Relaxed structures from a DFT study of the reaction CH3* + H* → CH4(g) (recombinative desorption) at the two atoms of one dimer (In-CH3 and P-H) on otherwise clean InP(001)-2×4 with mixed dimers

They can include metastable forms and reference structures, such as a clean host or a free molecule. Learned potentials proposed many of the starting structures, and made any amorphous part.

A slab (CH28In50P50), relaxed in r2SCAN+rVV10 with the first 56 atoms held:
129
Lattice="16.6476 0 0 0 16.6476 0 0 0 25" pbc="T T F"
H 0.994 0 6
H 3.168 0 6
H 7.33 0 6
H 9.317 0 6
H 11.492 0 6
H 15.654 0 6
H 3.168 4.162 6
H 5.155 4.162 6
H 7.33 4.162 6
H 11.492 4.162 6
H 13.479 4.162 6
H 15.654 4.162 6
H 0.994 8.324 6
H 3.168 8.324 6
H 7.33 8.324 6
H 9.317 8.324 6
H 11.492 8.324 6
H 15.654 8.324 6
H 3.168 12.486 6
H 5.155 12.486 6
H 7.33 12.486 6
H 11.492 12.486 6
H 13.479 12.486 6
H 15.654 12.486 6
P 2.081 0 6.929
P 6.243 0 6.929
P 10.405 0 6.929
P 14.567 0 6.929
P 2.081 4.162 6.929
P 6.243 4.162 6.929
P 10.405 4.162 6.929
P 14.567 4.162 6.929
P 2.081 8.324 6.929
P 6.243 8.324 6.929
P 10.405 8.324 6.929
P 14.567 8.324 6.929
P 2.081 12.486 6.929
P 6.243 12.486 6.929
P 10.405 12.486 6.929
P 14.567 12.486 6.929
In 2.081 2.081 8.4
In 6.243 2.081 8.4
In 10.405 2.081 8.4
In 14.567 2.081 8.4
In 2.081 6.243 8.4
In 6.243 6.243 8.4
In 10.405 6.243 8.4
In 14.567 6.243 8.4
In 2.081 10.405 8.4
In 6.243 10.405 8.4
In 10.405 10.405 8.4
In 14.567 10.405 8.4
In 2.081 14.567 8.4
In 6.243 14.567 8.4
In 10.405 14.567 8.4
In 14.567 14.567 8.4
P 4.173 2.076 9.848
P 12.514 2.072 9.848
P 8.342 6.196 9.83
P 8.342 14.519 9.833
P 0.023 2.122 9.93
P 8.343 2.141 9.865
P 0.023 6.203 9.947
P 4.172 6.248 9.853
P 12.516 6.252 9.853
P 0.022 10.43 9.928
P 4.173 10.387 9.855
P 12.515 10.383 9.855
P 8.343 10.466 9.867
P 0.023 14.534 9.943
P 4.171 14.579 9.858
P 12.516 14.586 9.859
In 8.376 8.312 11.241
In 8.377 16.637 11.238
In 4.223 0.014 11.303
In 12.642 0.018 11.309
In 4.206 4.156 11.332
In 12.515 4.157 11.324
In 4.223 8.315 11.308
In 12.637 8.315 11.314
In 4.216 12.478 11.318
In 12.501 12.479 11.309
In 0.049 0.014 11.417
In 8.411 4.194 11.391
In 0.049 8.325 11.426
In 8.41 12.517 11.39
In 0.091 4.152 11.522
In 0.091 12.471 11.482
P 6.321 8.229 12.707
P 10.483 8.232 12.655
P 6.318 16.584 12.712
P 10.489 16.59 12.658
P 6.315 4.224 12.828
P 6.315 12.551 12.829
P 2.179 0.063 12.93
P 10.458 4.226 12.871
P 2.182 8.317 12.937
P 14.565 12.444 12.932
P 10.454 12.553 12.872
P 14.627 0.06 12.991
P 2.219 4.133 13.015
P 14.55 4.129 12.954
P 14.623 8.316 12.995
P 2.2 12.446 12.994
In 3.22 14.606 13.944
In 13.561 14.585 13.943
In 3.338 6.249 14.03
In 13.45 6.227 14.028
In 3.436 2.071 14.115
In 13.347 2.087 14.117
In 3.349 10.349 14.051
In 6.293 10.341 14.113
In 10.487 10.318 14.106
In 13.434 10.367 14.052
In 6.46 2.04 14.164
In 10.318 2.016 14.157
In 6.034 14.606 14.448
In 10.743 14.643 14.435
In 6.233 6.284 14.474
In 10.555 6.318 14.464
P 8.39 9.731 15.528
In 8.382 15.796 15.473
P 8.391 1.682 15.817
In 8.395 7.071 16.14
H 8.406 10.543 16.691
C 8.397 6.997 18.312
H 8.397 5.956 18.632
H 7.508 7.492 18.701
H 9.286 7.492 18.7
